Relaxed surfaces of Ta3Ge (Pm-3n)

Miller indices refer to the conventional cell with roughly a = 5.2 Å. A slab's termination, or an adsorbate's site, needn't be the most stable one. Unless it was free, the lattice is the bulk crystal's, which may come from another functional.

A (110) slab (6 Ge and 18 Ta atoms), relaxed in r2SCAN with the first 8 atoms held:
24
Lattice="5.1473 0 0 0 7.2793 0 0 0 24.9091" pbc="T T F"
Ge 0 0 11.09
Ge 2.574 3.64 11.09
Ta 2.574 0.91 12
Ta 0 2.73 12
Ta 1.287 5.459 12.909
Ta 3.86 5.459 12.909
Ta 0 0.91 13.819
Ta 2.574 2.73 13.819
Ge 0 3.781 7.711
Ge 2.574 7.138 7.711
Ta 2.574 4.383 8.334
Ta 0 6.536 8.334
Ta 1.287 1.82 9.258
Ta 3.86 1.82 9.258
Ta 0 4.664 10.231
Ta 2.574 6.255 10.231
Ge 0 3.668 14.638
Ge 2.574 7.251 14.638
Ta 2.574 4.607 15.81
Ta 0 6.312 15.81
Ta 1.287 1.82 16.362
Ta 3.86 1.82 16.362
Ta 0 4.214 17.297
Ta 2.574 6.705 17.297

A (110) slab (6 Ge and 18 Ta atoms), relaxed in r2SCAN:
24
Lattice="5.1473 0 0 0 7.2793 0 0 0 25.819" pbc="T T F"
Ge 0 0.046 7.68
Ta 2.574 0.568 8.373
Ta 0 2.864 8.474
Ta 1.286 5.467 9.384
Ta 3.861 5.467 9.384
Ta 2.574 2.664 10.049
Ta 0 1.027 10.207
Ge 2.574 0.033 11.123
Ge 0 3.658 11.187
Ta 2.574 4.571 11.952
Ta 0 6.372 11.989
Ta 1.287 1.838 12.909
Ta 3.86 1.838 12.909
Ta 2.574 6.372 13.83
Ta 0 4.571 13.867
Ge 2.574 3.658 14.632
Ge 0 0.033 14.696
Ta 2.574 1.027 15.612
Ta 0 2.664 15.77
Ta 1.287 5.467 16.435
Ta 3.86 5.467 16.435
Ta 2.574 2.864 17.345
Ta 0 0.568 17.446
Ge 2.574 0.046 18.139

A (211) slab (10 Ge and 30 Ta atoms), relaxed in r2SCAN:
40
Lattice="7.2793 0 0 0 8.9153 0 0 0 24.3561" pbc="T T F"
Ta 2.531 3.941 7.684
Ta 4.748 8.398 7.684
Ta 2.031 0.406 8.009
Ta 5.248 4.864 8.009
Ge 7.241 2.921 8.11
Ge 0.038 7.379 8.11
Ta 4.335 2.224 8.588
Ta 2.944 6.681 8.588
Ta 6.318 0.742 9.599
Ta 0.961 5.2 9.599
Ta 1.834 2.159 9.999
Ta 5.446 6.617 9.999
Ge 3.606 4.427 10.196
Ge 3.673 8.884 10.196
Ta 6.316 3.774 10.605
Ta 0.964 8.231 10.605
Ta 4.562 2.199 11.639
Ta 2.717 6.656 11.639
Ge 0 1.486 12.178
Ta 1.743 3.715 12.178
Ge 0 5.944 12.178
Ta 5.536 8.172 12.178
Ta 2.717 0.773 12.717
Ta 4.562 5.231 12.717
Ta 6.316 3.656 13.751
Ta 0.964 8.113 13.751
Ge 3.606 3.003 14.16
Ge 3.673 7.46 14.16
Ta 5.446 0.813 14.357
Ta 1.834 5.27 14.357
Ta 0.961 2.229 14.757
Ta 6.318 6.687 14.757
Ta 2.944 0.748 15.768
Ta 4.335 5.206 15.768
Ge 0.038 0.051 16.246
Ge 7.241 4.508 16.246
Ta 5.248 2.566 16.347
Ta 2.031 7.024 16.347
Ta 2.531 3.489 16.672
Ta 4.748 7.946 16.672

A (111) slab (16 Ge and 48 Ta atoms), relaxed in r2SCAN:
64
Lattice="7.2793 0 0 0 12.6081 0 0 0 26.7871" pbc="T T F"
Ge 0.01 12.606 7.738
Ta 3.027 0.566 8.302
Ta 5.258 2.367 8.308
Ta 2.582 3.331 8.333
Ta 1.596 8.717 8.348
Ta 6.224 9.677 8.331
Ta 6.756 6.87 8.351
Ge 7.269 4.184 9.066
Ge 3.64 10.533 9.091
Ta 5.446 0.131 9.687
Ta 1.025 1.498 9.712
Ta 4.397 4.659 9.707
Ta 1.852 6.479 9.719
Ta 4.682 7.788 9.709
Ta 0.779 10.962 9.713
Ge 3.639 2.095 10.568
Ge 7.276 8.407 10.586
Ta 6.339 2.577 11.132
Ta 1.875 4.219 11.117
Ta 6.33 5.818 11.109
Ta 2.723 8.875 11.129
Ta 5.505 10.516 11.141
Ta 2.693 12.121 11.16
Ge 7.275 -0.001 11.964
Ge 3.642 6.305 11.981
Ta 4.564 0.481 12.657
Ta 1.775 2.112 12.654
Ta 4.578 3.716 12.652
Ta 0.921 6.788 12.655
Ta 5.415 8.418 12.662
Ta 0.945 10.012 12.661
Ge 7.276 4.208 13.389
Ge 3.643 10.501 13.398
Ta 6.355 1.621 14.13
Ta 2.695 4.698 14.126
Ta 5.504 6.291 14.125
Ta 2.719 7.921 14.132
Ta 6.341 10.993 14.135
Ta 1.865 12.597 14.133
Ge 3.644 2.102 14.823
Ge 7.277 8.404 14.806
Ta 0.947 2.589 15.627
Ta 5.414 4.193 15.646
Ta 0.917 5.835 15.658
Ta 4.589 8.892 15.678
Ta 1.765 10.491 15.67
Ta 4.58 12.132 15.655
Ge 0.001 0.006 16.219
Ge 3.643 6.303 16.201
Ta 2.615 0.604 17.075
Ta 5.473 1.97 17.1
Ta 2.861 3.747 17.074
Ta 6.237 6.921 17.078
Ta 1.788 8.231 17.068
Ta 6.522 10.051 17.08
Ge -0.001 4.176 17.696
Ge 3.65 10.525 17.721
Ta 2.044 5.993 18.44
Ta 4.163 7.84 18.436
Ta 0.613 1.535 18.485
Ta 4.695 5.033 18.456
Ta 1.058 11.379 18.454
Ta 5.661 12.343 18.479
Ge 3.629 2.104 19.049

A (100) slab (12 Ge and 36 Ta atoms), relaxed in r2SCAN:
48
Lattice="7.2793 0 0 0 7.2793 0 0 0 30.3418" pbc="T T F"
Ta 1.82 1.82 7.579
Ge 3.635 0.005 8.733
Ge 0.005 3.635 8.733
Ta 6.432 0.929 8.899
Ta 4.487 2.711 8.899
Ta 2.711 4.487 8.899
Ta 0.929 6.432 8.899
Ta 5.459 5.459 9.74
Ta 1.82 1.82 10.053
Ta 4.559 0.906 11.32
Ta 6.36 2.733 11.32
Ta 0.906 4.559 11.32
Ta 2.733 6.36 11.32
Ge 3.645 3.645 11.396
Ge 7.274 7.274 11.396
Ta 5.459 5.459 12.52
Ta 1.82 1.82 12.639
Ta 6.364 0.904 13.883
Ta 4.555 2.736 13.883
Ge 7.274 3.645 13.878
Ta 2.736 4.555 13.883
Ta 0.904 6.364 13.883
Ge 3.645 7.274 13.878
Ta 5.459 5.459 15.127
Ta 1.82 1.82 15.215
Ge 0.005 0.005 16.464
Ta 4.543 0.915 16.459
Ta 6.376 2.724 16.459
Ge 3.635 3.635 16.464
Ta 0.915 4.543 16.459
Ta 2.724 6.376 16.459
Ta 5.459 5.459 17.703
Ta 1.82 1.82 17.821
Ge 3.635 0.005 18.946
Ge 0.005 3.635 18.946
Ta 6.373 0.919 19.021
Ta 4.546 2.72 19.021
Ta 2.72 4.546 19.021
Ta 0.919 6.373 19.021
Ta 5.459 5.459 20.289
Ta 1.82 1.82 20.602
Ta 4.569 0.847 21.442
Ta 6.35 2.793 21.442
Ta 0.847 4.569 21.442
Ta 2.793 6.35 21.442
Ge 3.644 3.644 21.609
Ge 7.275 7.275 21.609
Ta 5.459 5.459 22.763

A (221) slab (24 Ge and 72 Ta atoms), relaxed in r2SCAN:
96
Lattice="11.5096 0 0 -4.6038 13.8115 0 0 0 25.1945" pbc="T T F"
Ta 1.863 1.189 7.627
Ge 4.552 1.604 7.685
Ta -0.403 8.043 7.669
Ta -1.469 5.517 8.124
Ta -3.749 12.436 8.105
Ta 10.672 0.879 8.356
Ta 3.457 4.226 8.377
Ta 8.407 7.788 8.364
Ge 5.737 5.644 8.531
Ta 1.182 11.247 8.453
Ge 3.483 12.622 8.505
Ta 1.024 6.013 8.912
Ta -1.25 12.991 8.864
Ta 6.395 2.905 9.133
Ta 0.754 3.034 9.158
Ta 4.151 9.797 9.22
Ta -1.485 9.922 9.153
Ge 9.177 3.091 9.315
Ge 6.92 10.012 9.293
Ta 1.132 13.804 9.616
Ta 3.43 6.84 9.681
Ta 1.177 9.063 9.915
Ta 8.037 5.712 9.988
Ta 5.764 12.608 9.981
Ta 3.427 2.213 10.058
Ge 1.208 0.421 10.173
Ge -1.11 7.306 10.207
Ta 8.031 0.794 10.496
Ta 5.709 7.707 10.469
Ta -0.562 4.632 10.845
Ta -2.83 11.543 10.82
Ta 5.183 4.478 10.906
Ta 2.89 11.368 10.865
Ge 2.324 4.622 10.986
Ge 0.042 11.521 10.968
Ta 10.38 1.52 11.271
Ta 8.072 8.425 11.28
Ta 3.506 0.188 11.743
Ta 1.199 7.112 11.737
Ta 5.691 10.583 11.733
Ge 5.772 1.899 11.78
Ta 7.998 3.686 11.755
Ge 3.463 8.8 11.819
Ta 1.125 2.344 12.188
Ta -1.162 9.252 12.176
Ta -1.783 6.105 12.639
Ge 6.892 6.144 12.605
Ta 4.064 6.166 12.582
Ta -4.064 13.017 12.612
Ge 4.617 13.039 12.59
Ta 1.783 13.077 12.555
Ta 3.479 3.027 13.007
Ta 1.162 9.931 13.019
Ta 8.116 1.686 13.44
Ge 10.342 3.472 13.415
Ge 8.047 10.383 13.376
Ta 1.098 5.184 13.451
Ta 5.819 8.6 13.461
Ta -1.199 12.07 13.458
Ta 5.734 3.852 13.924
Ta 3.438 10.758 13.915
Ge 2.28 0.749 14.208
Ge -0.042 7.662 14.226
Ta 5.166 0.739 14.349
Ta 10.93 0.894 14.288
Ta 8.62 7.815 14.33
Ta 2.83 7.639 14.374
Ta 8.083 4.577 14.699
Ta 5.801 11.476 14.725
Ge 3.396 4.95 15.021
Ge 1.11 11.876 14.988
Ta 1.176 3.158 15.137
Ta 5.746 6.574 15.213
Ta 3.473 13.471 15.206
Ta -1.177 10.12 15.279
Ta -3.43 12.343 15.513
Ta -1.132 5.378 15.578
Ge 6.936 2.28 15.879
Ge 4.589 9.171 15.902
Ta 3.85 2.337 16.036
Ta 1.485 9.261 16.041
Ta 7.359 9.386 15.975
Ta 9.718 2.466 16.062
Ta 1.25 6.192 16.33
Ta -1.024 13.169 16.283
Ge 8.026 6.56 16.69
Ta -1.182 7.935 16.742
Ge 5.772 13.539 16.663
Ta 1.146 1.145 16.817
Ta 5.441 4.492 16.838
Ta 3.103 11.395 16.83
Ta 3.749 6.747 17.089
Ta 1.469 13.665 17.07
Ge 0.052 3.767 17.51
Ta 0.403 11.14 17.526
Ta 2.741 4.182 17.567

A (210) slab (20 Ge and 60 Ta atoms), relaxed in r2SCAN with the first 30 atoms held:
80
Lattice="10.2945 0 0 0 11.5096 0 0 0 26.4096" pbc="T T F"
Ge 0 9.208 11.478
Ge 5.147 9.208 11.478
Ta 0 2.302 12.054
Ta 5.147 2.302 12.054
Ge 2.574 1.151 12.629
Ge 7.721 1.151 12.629
Ta 2.574 4.028 12.629
Ta 7.721 4.028 12.629
Ta 1.287 6.906 12.629
Ta 3.86 6.906 12.629
Ta 6.434 6.906 12.629
Ta 9.008 6.906 12.629
Ta 2.574 9.783 12.629
Ta 7.721 9.783 12.629
Ta 0 0 13.205
Ta 5.147 0 13.205
Ge 0 4.604 13.78
Ge 5.147 4.604 13.78
Ta 0 9.208 14.356
Ta 5.147 9.208 14.356
Ta 1.287 2.302 14.931
Ta 3.86 2.302 14.931
Ta 6.434 2.302 14.931
Ta 9.008 2.302 14.931
Ta 2.574 5.179 14.931
Ta 7.721 5.179 14.931
Ge 2.574 8.057 14.931
Ge 7.721 8.057 14.931
Ta 2.574 10.934 14.931
Ta 7.721 10.934 14.931
Ta 0 0.2 7.59
Ta 2.488 7.163 8.049
Ta 7.806 7.163 8.049
Ta 2.447 1.617 8.07
Ta 7.848 1.617 8.07
Ge 2.489 10.354 8.072
Ge 7.805 10.354 8.072
Ta 1.348 4.52 8.192
Ta 8.946 4.52 8.192
Ta 3.805 4.584 8.22
Ta 6.489 4.584 8.22
Ta 0 9.343 8.746
Ta 5.147 9.512 8.706
Ge 5.147 2.292 9.213
Ge 0 2.271 9.306
Ta 0 6.891 9.596
Ta 5.147 6.992 9.599
Ta 2.618 8.593 10.223
Ta 7.677 8.593 10.223
Ta 3.867 0.023 10.331
Ta 6.427 0.023 10.331
Ta 2.565 2.889 10.275
Ta 7.729 2.889 10.275
Ta 1.279 0.007 10.355
Ta 9.016 0.007 10.355
Ge 2.574 5.774 10.422
Ge 7.72 5.774 10.422
Ta 0 4.609 10.906
Ta 5.147 4.623 10.877
Ta 5.147 6.837 15.411
Ta 0 6.851 15.43
Ge 5.147 0.008 15.93
Ge 0 11.486 15.972
Ta 0 4.593 16.69
Ta 5.147 4.614 16.666
Ta 1.3 9.19 17.106
Ta 8.995 9.19 17.106
Ta 3.85 9.271 17.101
Ta 6.444 9.271 17.101
Ge 2.566 3.473 17.195
Ge 7.728 3.473 17.195
Ta 2.747 0.623 17.308
Ta 7.547 0.623 17.308
Ta 2.576 6.552 17.288
Ta 7.719 6.552 17.288
Ta 0 2.12 17.515
Ta 5.147 2.117 17.66
Ge 0 6.998 18.13
Ge 5.147 6.991 18.105
Ta 5.147 11.209 18.635

A (321) slab (16 Ge and 48 Ta atoms), relaxed in r2SCAN with the first 24 atoms held:
64
Lattice="8.9153 0 0 2.9718 11.1193 0 0 0 25.9053" pbc="T T F"
Ta 8.172 4.964 11.233
Ta 6.686 7.744 11.233
Ta 2.229 1.191 11.577
Ta 3.715 6.751 11.577
Ge 4.458 9.531 11.577
Ge 8.915 9.531 11.577
Ta 8.172 0.199 11.921
Ta 6.686 2.978 11.921
Ta 5.201 0.993 12.609
Ta 3.715 3.773 12.609
Ta 0.743 2.78 12.953
Ge 1.486 5.56 12.953
Ge 5.944 5.56 12.953
Ta 2.229 8.34 12.953
Ta 8.172 7.347 13.297
Ta 6.686 10.127 13.297
Ta 5.201 8.141 13.984
Ta 3.715 10.921 13.984
Ge 2.972 1.588 14.328
Ge 7.429 1.588 14.328
Ta 8.172 4.368 14.328
Ta 9.658 9.928 14.328
Ta 5.201 3.376 14.672
Ta 3.715 6.155 14.672
Ta 8.37 1.762 7.669
Ge 6.025 10.303 7.728
Ge 10.253 10.398 7.682
Ta 4.944 1.146 7.866
Ta 3.922 3.898 8.068
Ta 9.32 4.371 8.487
Ta 2.233 1.923 8.6
Ta 8.275 8.977 8.827
Ta 6.684 3.372 8.889
Ge 2.942 6.367 8.948
Ge 7.352 6.357 8.946
Ta 5.038 8.204 9.131
Ta 3.736 10.926 9.187
Ta 6.576 0.65 9.871
Ta 11.155 8.924 9.879
Ta 5.205 5.118 10.222
Ge 8.896 2.343 10.3
Ge 4.423 2.373 10.315
Ta 6.784 10.685 10.259
Ta 2.176 4.15 10.435
Ta 9.616 6.963 10.552
Ta 2.231 4.127 15.306
Ta 9.732 6.927 15.438
Ge 7.45 8.743 15.567
Ge 3.005 8.765 15.57
Ta 6.671 5.998 15.673
Ta 5.133 0.455 15.822
Ta 0.698 2.136 15.962
Ta 5.256 10.565 16.215
Ta 8.056 0.137 16.603
Ta 6.885 2.969 16.68
Ta 3.552 2.265 16.924
Ge 8.975 4.74 16.971
Ge 4.54 4.801 16.992
Ta 5.231 7.808 17.036
Ta 9.702 9.061 17.249
Ta 2.594 6.784 17.415
Ta 7.941 7.172 17.823
Ta 7.112 9.859 17.982
Ta 3.473 9.38 18.188

A (310) slab (28 Ge and 84 Ta atoms), relaxed in r2SCAN:
112
Lattice="10.2945 0 0 0 16.277 0 0 0 26.2939" pbc="T T F"
Ge 0.004 6.292 7.638
Ge 2.571 14.669 7.64
Ta 2.584 1.033 8.029
Ta 7.685 1 8.077
Ta 0.03 13.742 8.161
Ta 5.103 13.736 8.154
Ta 3.814 3.885 8.481
Ta 6.484 3.863 8.488
Ta 1.333 3.986 8.478
Ta 8.972 3.981 8.481
Ta 7.75 6.545 8.576
Ta 2.552 6.557 8.581
Ta 5.163 11.171 8.784
Ta 10.289 11.17 8.788
Ge 2.57 9.738 9.026
Ge 7.729 9.731 9.011
Ge 0.01 1.6 9.243
Ta 7.721 12.648 9.242
Ge 5.129 1.567 9.251
Ta 2.574 12.549 9.276
Ta 10.288 8.485 9.367
Ta 5.156 8.58 9.497
Ta 9.006 15.471 9.946
Ta 1.281 15.495 10.018
Ta 3.863 15.488 10.025
Ta 6.429 15.467 9.953
Ta 5.151 6.101 10.171
Ta 2.571 2.035 10.376
Ta 7.725 2.035 10.362
Ta 0.001 6.087 10.356
Ge 2.565 4.86 10.815
Ge 7.735 4.86 10.812
Ge 0.003 13.043 10.785
Ge 5.142 13.032 10.786
Ta 7.734 7.679 10.947
Ta 2.566 7.683 10.952
Ta 0.008 3.626 11.215
Ta 5.146 3.645 11.176
Ta 1.28 10.58 11.426
Ta 3.86 10.583 11.439
Ta 6.43 10.584 11.413
Ta 9.017 10.582 11.409
Ta 7.723 13.429 11.872
Ta 2.571 13.459 11.898
Ta 5.149 1.233 12.061
Ta 10.29 1.224 12.062
Ge 5.145 8.103 12.241
Ge 0.001 8.132 12.261
Ge 7.72 16.253 12.433
Ge 2.572 16.274 12.453
Ta 0.008 15.046 12.775
Ta 5.138 15.055 12.775
Ta 2.573 2.82 12.873
Ta 7.72 2.818 12.869
Ta 3.862 5.692 13.135
Ta 6.435 5.688 13.132
Ta 1.288 5.706 13.162
Ta 9.01 5.702 13.159
Ta 2.572 8.576 13.425
Ta 7.72 8.574 13.421
Ta 5.155 12.625 13.519
Ta 10.285 12.616 13.519
Ge 7.719 11.397 13.841
Ge 2.573 11.418 13.861
Ge 5.148 3.261 14.033
Ge 10.292 3.291 14.053
Ta 0.002 10.161 14.233
Ta 5.142 10.17 14.232
Ta 2.576 14.242 14.422
Ta 7.718 14.212 14.396
Ta 1.283 0.81 14.881
Ta 3.87 0.811 14.885
Ta 6.427 0.814 14.868
Ta 9.007 0.811 14.855
Ta 10.293 7.749 15.117
Ta 5.155 7.768 15.079
Ta 2.587 3.715 15.346
Ta 7.713 3.711 15.341
Ge 2.587 6.534 15.482
Ge 7.712 6.534 15.479
Ge 5.15 14.628 15.509
Ge 10.289 14.639 15.508
Ta 5.149 5.307 15.938
Ta 2.578 9.359 15.932
Ta 7.719 9.359 15.918
Ta 0.004 5.293 16.123
Ta 1.281 12.204 16.341
Ta 3.859 12.2 16.348
Ta 6.428 12.176 16.275
Ta 9.01 12.183 16.269
Ta 0.009 2.814 16.797
Ta 5.14 2.908 16.926
Ge 10.277 9.827 17.042
Ta 7.721 15.122 17.018
Ge 5.157 9.794 17.051
Ta 2.574 15.023 17.052
Ge 2.582 1.663 17.283
Ge 7.718 1.656 17.268
Ta 0.016 0.223 17.51
Ta 5.142 0.224 17.506
Ta 2.603 4.849 17.718
Ta 7.699 4.837 17.713
Ta 3.825 7.413 17.813
Ta 6.48 7.408 17.815
Ta 1.337 7.531 17.806
Ta 8.961 7.509 17.812
Ta 5.178 13.929 18.133
Ta 10.25 13.935 18.14
Ta 2.538 10.394 18.217
Ta 7.731 10.361 18.264
Ge 5.151 5.101 18.656
Ge 7.718 13.002 18.654
